Relaxed structures: I-42d CuBSe2(101) on Pmn21 Cu3AsS4(010)

3 cells of CuBSe2(101) on 2 of Cu3AsS4(010), with [11-1] along [001]; the film is strained by +4.5% and −1.4% in the plane and −0.9% along its normal. The learned potential PET-MAD placed the film on the substrate, for up to three pairs of terminations. DFT then relaxed up to 6 Å on each side of the interface, with the rest of the substrate held and the rest of the film rigid, and the same atoms of each slab alone.

The interface (16 As, 24 B, 72 Cu, 64 S and 48 Se atoms), relaxed in r2SCAN+rVV10:
224
Lattice="6.1074 0 0 0 14.6702 0 0 0 56" pbc="T T F"
S 0.669 1.859 6.653
S 0.67 5.47 6.655
S 0.669 9.194 6.653
S 0.67 12.805 6.655
Cu 2.725 1.772 7.371
Cu 2.726 5.554 7.371
Cu 2.725 9.107 7.371
Cu 2.726 12.889 7.371
S 3.825 3.664 7.63
S 3.825 10.999 7.63
As 6.079 3.664 7.736
As 6.079 10.999 7.736
Cu 0.078 7.332 7.863
Cu 0.078 14.667 7.863
S 3.882 7.331 7.969
S 3.882 14.666 7.969
Cu 3.032 3.666 9.805
Cu 3.032 11.001 9.805
S 0.753 3.672 9.857
S 0.753 11.007 9.857
S 0.798 -0.001 10.034
S 0.798 7.334 10.034
As 3.042 7.333 10.049
As 3.042 14.668 10.049
S 3.807 1.86 11.041
Cu 6.064 1.872 10.974
S 3.804 5.471 11.041
Cu 6.062 5.469 10.979
S 3.807 9.195 11.041
Cu 6.064 9.207 10.974
S 3.804 12.806 11.041
Cu 6.062 12.804 10.979
S 0.753 1.839 13.106
S 0.753 5.497 13.106
S 0.753 9.174 13.106
S 0.753 12.832 13.106
Cu 3.01 1.821 13.165
Cu 3.01 5.515 13.165
Cu 3.01 9.156 13.165
Cu 3.01 12.85 13.165
S 3.871 3.668 14.149
S 3.871 11.003 14.149
As 0.002 3.668 14.176
As 0.002 11.003 14.176
S 3.833 0 14.257
Cu 6.101 0 14.251
S 3.833 7.335 14.257
Cu 6.101 7.335 14.251
As 3.055 0 16.347
S 0.779 3.668 16.266
Cu 3.048 3.668 16.272
As 3.055 7.335 16.347
S 0.779 11.003 16.266
Cu 3.048 11.003 16.272
S 0.817 0 16.374
S 0.817 7.335 16.374
S 3.807 1.829 17.417
Cu 6.064 1.847 17.358
S 3.807 5.506 17.417
Cu 6.064 5.488 17.358
S 3.807 9.164 17.417
Cu 6.064 9.182 17.358
S 3.807 12.841 17.417
Cu 6.064 12.823 17.358
S 0.753 1.839 19.489
Cu 3.01 1.821 19.548
S 0.753 5.497 19.489
Cu 3.01 5.515 19.548
S 0.753 9.174 19.489
Cu 3.01 9.156 19.548
S 0.753 12.832 19.489
Cu 3.01 12.85 19.548
S 3.871 3.668 20.532
S 3.871 11.003 20.532
S 3.833 0 20.64
Cu 6.101 0 20.633
As 0.002 3.668 20.559
S 3.833 7.335 20.64
Cu 6.101 7.335 20.633
As 0.002 11.003 20.559
S 0.779 3.668 22.648
S 0.779 11.003 22.648
As 3.055 0 22.73
Cu 3.048 3.668 22.655
As 3.055 7.335 22.73
Cu 3.048 11.003 22.655
S 0.817 0 22.757
S 0.817 7.335 22.757
Cu 6.064 1.847 23.74
Cu 6.064 5.488 23.74
Cu 6.064 9.182 23.74
Cu 6.064 12.823 23.74
S 3.807 1.829 23.8
S 3.807 5.506 23.8
S 3.807 9.164 23.8
S 3.807 12.841 23.8
S 0.733 1.92 25.85
Cu 2.999 1.869 25.94
S 0.703 5.436 25.869
Cu 2.965 5.444 25.933
S 0.756 9.168 25.862
Cu 2.999 9.196 25.92
S 0.796 12.853 25.859
Cu 3.053 12.919 25.95
S 3.824 7.332 26.894
As 0.033 11.013 26.912
S 3.892 11.033 26.863
Cu 0.077 0.051 26.99
S 3.923 0.06 27.007
S 3.849 3.672 27.034
Cu 6.084 7.297 26.97
As 0.045 3.668 27.166
As 3.058 7.414 28.975
S 0.857 11.019 29.027
Cu 3.113 11.034 28.984
S 0.996 0.191 29.072
S 0.8 7.395 29.082
As 3.255 14.663 29.147
Cu 3.224 3.701 29.203
Cu 6.092 12.983 29.539
Cu 5.921 9.249 29.924
Cu 0.074 1.917 30.135
S 1.149 3.818 30.131
Cu 6.027 5.627 30.074
S 3.684 9.182 30.121
S 3.975 12.782 30.187
S 3.854 5.758 30.306
S 4.027 1.706 30.397
Cu 4.251 7.225 32.039
Cu 5.367 13.036 31.952
Cu 1.402 3.038 32.113
Se 5.976 8.743 32.443
Se 1.47 13.664 32.404
Se 3.574 3.801 32.615
Cu 4.487 1.584 32.733
Cu 0.413 6.612 33.272
Cu 2.373 11.721 33.364
Se 2.733 6.746 33.846
Se 4.706 11.672 33.828
Se 0.556 1.849 33.902
B 5.686 9.739 34.197
B 1.53 14.581 34.193
B 3.554 4.804 34.33
Se 3.589 0.228 34.621
Se 5.602 5.08 34.775
Se 1.568 10.035 34.778
B 2.691 8.294 35.313
B 4.701 13.189 35.303
B 0.591 3.376 35.375
Se 4.648 8.821 35.739
Se 2.549 3.872 35.843
Se 0.545 13.708 35.777
Cu 3.661 1.821 36.385
Cu 5.742 6.795 36.417
Cu 1.656 11.701 36.443
Se 1.811 7.506 37.044
Se 3.83 12.411 37.045
Se 5.82 2.596 37.078
Cu 0.71 0.497 37.617
Cu 2.745 5.387 37.617
Cu 4.781 10.277 37.617
Se 2.916 0.831 38.423
Se 4.952 5.721 38.423
Se 0.88 10.611 38.423
B 5.888 3.816 38.776
B 1.816 8.706 38.776
B 3.852 13.596 38.776
Se 1.776 4.043 39.345
Se 3.812 8.933 39.345
Se 5.848 13.823 39.345
B 2.907 2.312 39.919
B 4.942 7.202 39.919
B 0.871 12.092 39.919
Se 4.88 2.84 40.308
Se 0.808 7.73 40.308
Se 2.844 12.62 40.308
Cu 5.987 0.827 41.029
Cu 1.915 5.717 41.029
Cu 3.951 10.607 41.029
Se 2.076 1.498 41.644
Se 4.112 6.388 41.644
Se 0.04 11.278 41.644
Cu 5.088 4.261 42.203
Cu 1.017 9.151 42.203
Cu 3.053 14.041 42.203
Se 1.188 4.595 43.009
Se 3.224 9.485 43.009
Se 5.259 14.375 43.009
B 2.124 2.69 43.362
B 4.16 7.58 43.362
B 0.088 12.47 43.362
Se 4.119 2.917 43.931
Se 0.048 7.807 43.931
Se 2.083 12.697 43.931
B 5.249 1.181 44.492
B 1.178 6.071 44.492
B 3.213 10.961 44.492
Se 1.099 1.725 44.897
Se 3.135 6.615 44.897
Se 5.17 11.505 44.897
Cu 4.224 4.61 45.634
Cu 0.153 9.5 45.634
Cu 2.189 14.39 45.634
Se 4.412 0.379 46.205
Se 0.34 5.269 46.205
Se 2.376 10.159 46.205
Cu 1.202 3.127 46.817
Cu 3.238 8.018 46.817
Cu 5.274 12.908 46.817
Se 3.418 3.452 47.557
Se 5.454 8.342 47.557
Se 1.382 13.232 47.557
B 4.537 1.484 47.949
B 0.466 6.374 47.949
B 2.502 11.264 47.949
B 1.669 0.277 48.45
B 3.705 5.167 48.45
B 5.741 10.057 48.45
Se 0.347 1.793 48.647
Se 2.383 6.683 48.647
Se 4.419 11.573 48.647
Se 3.404 0.599 49.369
Se 5.44 5.489 49.369
Se 1.368 10.379 49.369

The strained slab of I-42d CuBSe2(101) alone (24 B, 24 Cu and 48 Se atoms), relaxed in r2SCAN+rVV10:
96
Lattice="6.1074 0 0 0 14.6702 0 0 0 30.24" pbc="T T F"
Se 3.818 4.087 6.586
Se 5.854 8.977 6.587
Se 1.782 13.867 6.586
Cu 2.035 2.815 6.822
Cu 4.07 7.706 6.822
Cu 6.106 12.595 6.821
Cu 4.319 1.988 7.62
Cu 0.247 6.878 7.62
Cu 2.283 11.768 7.619
Se 0.543 1.882 8.179
Se 2.579 6.772 8.179
Se 4.615 11.662 8.178
B 3.593 4.862 8.476
B 5.628 9.752 8.476
B 1.557 14.642 8.475
Se 3.557 0.275 9.056
Se 5.593 5.165 9.056
Se 1.522 10.055 9.056
B 0.614 3.439 9.637
B 2.65 8.329 9.637
B 4.686 13.219 9.636
Se 2.579 3.946 10.039
Se 4.614 8.836 10.04
Se 0.543 13.726 10.039
Cu 3.682 1.941 10.722
Cu 5.718 6.831 10.722
Cu 1.647 11.721 10.722
Se 5.857 2.645 11.356
Se 1.786 7.535 11.356
Se 3.822 12.426 11.355
Cu 0.714 0.523 11.908
Cu 2.75 5.414 11.908
Cu 4.786 10.303 11.908
Se 2.921 0.857 12.713
Se 4.956 5.747 12.713
Se 0.885 10.637 12.713
B 5.892 3.842 13.067
B 1.821 8.732 13.067
B 3.857 13.622 13.067
Se 1.781 4.069 13.636
Se 3.816 8.959 13.636
Se 5.852 13.849 13.636
B 2.911 2.338 14.21
B 4.947 7.228 14.21
B 0.875 12.118 14.21
Se 4.884 2.866 14.598
Se 0.813 7.757 14.598
Se 2.848 12.647 14.598
Cu 5.991 0.854 15.319
Cu 1.92 5.744 15.319
Cu 3.956 10.634 15.319
Se 2.081 1.524 15.935
Se 4.117 6.415 15.935
Se 0.045 11.305 15.935
Cu 5.093 4.288 16.494
Cu 1.021 9.178 16.494
Cu 3.057 14.068 16.494
Se 1.192 4.621 17.299
Se 3.228 9.512 17.299
Se 5.264 14.402 17.299
B 2.128 2.717 17.653
B 4.164 7.607 17.653
B 0.092 12.497 17.653
Se 4.124 2.943 18.222
Se 0.052 7.833 18.222
Se 2.088 12.723 18.222
B 5.254 1.208 18.782
B 1.182 6.098 18.782
B 3.218 10.988 18.782
Se 1.103 1.752 19.187
Se 3.139 6.642 19.187
Se 5.175 11.532 19.187
Cu 4.229 4.637 19.924
Cu 0.157 9.527 19.924
Cu 2.193 14.417 19.924
Se 4.416 0.406 20.496
Se 0.344 5.296 20.496
Se 2.38 10.186 20.496
Cu 1.207 3.154 21.107
Cu 3.243 8.044 21.107
Cu 5.278 12.934 21.107
Se 3.422 3.478 21.848
Se 5.458 8.368 21.848
Se 1.386 13.258 21.848
B 4.542 1.51 22.239
B 0.47 6.4 22.239
B 2.506 11.29 22.239
B 1.674 0.303 22.74
B 3.71 5.193 22.74
B 5.745 10.083 22.74
Se 0.352 1.819 22.938
Se 2.388 6.71 22.938
Se 4.423 11.6 22.938
Se 3.408 0.625 23.659
Se 5.444 5.516 23.659
Se 1.373 10.406 23.659

The interface (16 As, 24 B, 72 Cu, 64 S and 48 Se atoms), relaxed in r2SCAN+rVV10:
224
Lattice="6.1074 0 0 0 14.6702 0 0 0 56" pbc="T T F"
S 0.669 1.859 6.618
S 0.67 5.47 6.62
S 0.669 9.194 6.618
S 0.67 12.805 6.62
Cu 2.725 1.772 7.336
Cu 2.726 5.554 7.336
Cu 2.725 9.107 7.336
Cu 2.726 12.889 7.336
S 3.825 3.664 7.595
S 3.825 10.999 7.595
As 6.079 3.664 7.701
As 6.079 10.999 7.701
Cu 0.078 7.332 7.828
Cu 0.078 14.667 7.828
S 3.882 7.331 7.935
S 3.882 14.666 7.935
S 0.753 3.672 9.822
Cu 3.032 3.666 9.77
S 0.753 11.007 9.822
Cu 3.032 11.001 9.77
S 0.798 -0.001 9.999
S 0.798 7.334 9.999
As 3.042 7.333 10.014
As 3.042 14.668 10.014
Cu 6.064 1.872 10.939
Cu 6.062 5.469 10.944
Cu 6.064 9.207 10.939
Cu 6.062 12.804 10.944
S 3.807 1.86 11.006
S 3.804 5.471 11.006
S 3.807 9.195 11.006
S 3.804 12.806 11.006
S 0.753 1.839 13.071
Cu 3.01 1.821 13.13
S 0.753 5.497 13.071
Cu 3.01 5.515 13.13
S 0.753 9.174 13.071
Cu 3.01 9.156 13.13
S 0.753 12.832 13.071
Cu 3.01 12.85 13.13
As 0.002 3.668 14.141
S 3.871 3.668 14.114
As 0.002 11.003 14.141
S 3.871 11.003 14.114
S 3.833 0 14.222
Cu 6.101 0 14.216
S 3.833 7.335 14.222
Cu 6.101 7.335 14.216
S 0.779 3.668 16.231
Cu 3.048 3.668 16.237
S 0.779 11.003 16.231
Cu 3.048 11.003 16.237
S 0.817 0 16.339
As 3.055 0 16.312
S 0.817 7.335 16.339
As 3.055 7.335 16.312
Cu 6.064 1.847 17.323
Cu 6.064 5.488 17.323
Cu 6.064 9.182 17.323
Cu 6.064 12.823 17.323
S 3.807 1.829 17.382
S 3.807 5.506 17.382
S 3.807 9.164 17.382
S 3.807 12.841 17.382
S 0.753 1.839 19.454
Cu 3.01 1.821 19.513
S 0.753 5.497 19.454
Cu 3.01 5.515 19.513
S 0.753 9.174 19.454
Cu 3.01 9.156 19.513
S 0.753 12.832 19.454
Cu 3.01 12.85 19.513
As 0.002 3.668 20.524
S 3.871 3.668 20.497
As 0.002 11.003 20.524
S 3.871 11.003 20.497
S 3.833 0 20.605
Cu 6.101 0 20.598
S 3.833 7.335 20.605
Cu 6.101 7.335 20.598
S 0.779 3.668 22.614
Cu 3.048 3.668 22.62
S 0.779 11.003 22.614
Cu 3.048 11.003 22.62
S 0.817 0 22.722
As 3.055 0 22.695
S 0.817 7.335 22.722
As 3.055 7.335 22.695
Cu 6.064 1.847 23.706
Cu 6.064 5.488 23.706
Cu 6.064 9.182 23.706
Cu 6.064 12.823 23.706
S 3.807 1.829 23.765
S 3.807 5.506 23.765
S 3.807 9.164 23.765
S 3.807 12.841 23.765
S 0.759 5.531 25.847
S 0.717 9.132 25.847
S 0.728 12.84 25.83
S 0.752 1.843 25.853
Cu 3.014 1.904 25.927
Cu 3.023 5.524 25.924
Cu 2.952 9.136 25.879
Cu 2.962 12.848 25.867
S 3.828 10.997 26.746
As 0.016 3.702 26.92
As 6.072 10.994 26.867
S 3.819 14.657 26.869
Cu 6.092 0.005 27.013
S 3.851 3.72 26.992
S 3.789 7.371 26.989
Cu 6.073 7.312 27.088
Cu 3.029 10.979 28.843
S 0.85 3.655 29.031
S 0.798 10.934 28.963
As 3.065 14.548 28.976
Cu 3.054 3.631 29.134
S 0.802 14.489 29.143
S 0.862 7.22 29.204
As 3.209 7.175 29.192
Cu 5.85 9.068 29.486
Cu 5.971 1.737 29.593
S 3.815 1.637 30.011
S 3.752 9.207 30.003
Cu 5.92 12.662 30.018
S 3.687 12.763 30.074
Cu 6.035 5.452 30.15
S 4.286 4.351 30.95
Se 1.294 2.019 32.394
Se 3.266 6.954 32.355
Se 5.446 11.793 32.456
B 4.2 5.119 32.659
Se 0.222 5.282 33.041
Se 2.243 10.141 33.037
Se 4.264 0.379 33.067
B 2.265 0.528 33.311
B 0.283 10.303 33.447
B 1.265 3.594 33.736
B 3.237 8.429 33.761
B 5.283 13.381 33.805
Se 5.326 8.787 34.11
Se 3.253 4.076 34.179
Se 1.238 13.773 34.197
Cu 4.335 2.05 34.771
Cu 0.363 6.809 34.826
Cu 2.336 11.742 34.796
Se 0.416 2.779 35.472
Se 2.475 7.652 35.51
Se 4.503 12.519 35.502
Cu 5.562 10.34 35.861
Cu 1.434 0.649 35.976
Cu 3.454 5.532 36.023
Se 3.639 0.97 36.823
Se 5.659 5.849 36.836
Se 1.599 10.738 36.843
B 0.477 3.946 37.184
B 2.518 8.843 37.196
B 4.546 13.732 37.192
Se 2.479 4.192 37.757
Se 4.515 9.082 37.757
Se 0.443 13.972 37.757
B 3.609 2.461 38.331
B 5.645 7.351 38.331
B 1.573 12.241 38.331
Se 5.582 2.989 38.719
Se 1.511 7.879 38.719
Se 3.547 12.769 38.719
Cu 0.582 0.976 39.441
Cu 2.618 5.866 39.441
Cu 4.654 10.756 39.441
Se 2.779 1.647 40.056
Se 4.815 6.537 40.056
Se 0.743 11.427 40.056
Cu 5.791 4.41 40.615
Cu 1.72 9.3 40.615
Cu 3.755 14.19 40.615
Se 1.891 4.744 41.42
Se 3.926 9.634 41.42
Se 5.962 14.524 41.42
B 2.826 2.839 41.774
B 4.862 7.729 41.774
B 0.791 12.619 41.774
Se 4.822 3.066 42.343
Se 0.75 7.956 42.343
Se 2.786 12.846 42.343
B 5.952 1.335 42.917
B 1.881 6.225 42.917
B 3.917 11.115 42.917
Se 1.818 1.863 43.305
Se 3.854 6.753 43.305
Se 5.89 11.643 43.305
Cu 4.961 4.74 44.027
Cu 0.89 9.63 44.027
Cu 2.925 14.52 44.027
Se 5.109 0.535 44.637
Se 1.037 5.425 44.637
Se 3.073 10.315 44.637
Cu 1.987 3.303 45.195
Cu 4.023 8.193 45.195
Cu 6.059 13.083 45.195
Se 4.197 3.629 45.988
Se 0.126 8.519 45.988
Se 2.162 13.409 45.988
B 5.133 1.744 46.348
B 1.061 6.634 46.348
B 3.097 11.524 46.348
Se 1.022 1.963 46.908
Se 3.058 6.853 46.908
Se 5.094 11.743 46.908
B 2.114 0.183 47.534
B 4.15 5.073 47.534
B 0.078 9.963 47.534
Se 4.137 0.695 47.865
Se 0.065 5.585 47.865
Se 2.101 10.475 47.865
Cu 1.556 3.731 48.321
Cu 3.591 8.621 48.321
Cu 5.627 13.511 48.321
Cu 3.735 2.523 49.107
Cu 5.771 7.413 49.107
Cu 1.7 12.303 49.107
Se 3.411 4.694 49.413
Se 5.447 9.584 49.413
Se 1.375 14.474 49.413

The strained slab of I-42d CuBSe2(101) alone (24 B, 24 Cu and 48 Se atoms), relaxed in r2SCAN+rVV10:
96
Lattice="6.1074 0 0 0 14.6702 0 0 0 30.24" pbc="T T F"
Se 1.351 2.039 6.613
Se 3.387 6.929 6.614
Se 5.423 11.819 6.614
Se 4.257 0.361 7.235
Se 0.186 5.251 7.235
Se 2.222 10.142 7.235
B 2.268 0.523 7.548
B 4.304 5.413 7.548
B 0.233 10.303 7.548
B 1.201 3.567 7.987
B 3.237 8.458 7.987
B 5.273 13.348 7.987
Se 3.268 3.98 8.405
Se 5.304 8.871 8.405
Se 1.232 13.761 8.406
Cu 4.374 1.958 9.011
Cu 0.302 6.848 9.011
Cu 2.338 11.738 9.011
Se 0.422 2.751 9.716
Se 2.458 7.641 9.716
Se 4.494 12.531 9.716
Cu 1.44 0.612 10.195
Cu 3.476 5.502 10.195
Cu 5.512 10.392 10.195
Se 3.633 0.951 11.059
Se 5.668 5.841 11.059
Se 1.597 10.731 11.059
B 0.471 3.939 11.417
B 2.507 8.829 11.417
B 4.543 13.719 11.417
Se 2.472 4.181 11.984
Se 4.508 9.071 11.984
Se 0.436 13.961 11.984
B 3.602 2.45 12.558
B 5.638 7.34 12.558
B 1.567 12.23 12.558
Se 5.575 2.978 12.946
Se 1.504 7.868 12.946
Se 3.54 12.758 12.946
Cu 0.575 0.965 13.668
Cu 2.611 5.855 13.668
Cu 4.647 10.745 13.668
Se 2.772 1.636 14.283
Se 4.808 6.526 14.283
Se 0.736 11.416 14.283
Cu 5.784 4.399 14.842
Cu 1.713 9.29 14.842
Cu 3.748 14.18 14.842
Se 1.883 4.733 15.647
Se 3.919 9.623 15.647
Se 5.955 14.513 15.647
B 2.82 2.828 16.001
B 4.855 7.718 16.001
B 0.784 12.608 16.001
Se 4.815 3.055 16.57
Se 0.744 7.945 16.57
Se 2.779 12.835 16.57
B 5.946 1.324 17.144
B 1.874 6.214 17.144
B 3.91 11.104 17.144
Se 1.811 1.852 17.532
Se 3.847 6.742 17.532
Se 5.883 11.633 17.532
Cu 4.954 4.73 18.254
Cu 0.883 9.62 18.254
Cu 2.919 14.51 18.254
Se 5.102 0.524 18.864
Se 1.03 5.414 18.864
Se 3.066 10.304 18.864
Cu 1.98 3.292 19.422
Cu 4.016 8.182 19.422
Cu 6.052 13.072 19.422
Se 4.191 3.618 20.214
Se 0.119 8.508 20.214
Se 2.155 13.398 20.214
B 5.125 1.733 20.574
B 1.054 6.624 20.574
B 3.09 11.514 20.574
Se 1.015 1.952 21.134
Se 3.051 6.842 21.134
Se 5.087 11.732 21.134
B 2.107 0.172 21.761
B 4.143 5.062 21.761
B 0.071 9.952 21.761
Se 4.13 0.684 22.092
Se 0.058 5.574 22.092
Se 2.094 10.464 22.092
Cu 1.549 3.72 22.548
Cu 3.584 8.61 22.548
Cu 5.62 13.5 22.548
Cu 3.728 2.512 23.334
Cu 5.764 7.402 23.334
Cu 1.693 12.292 23.334
Se 3.404 4.683 23.639
Se 5.44 9.573 23.639
Se 1.368 14.463 23.639
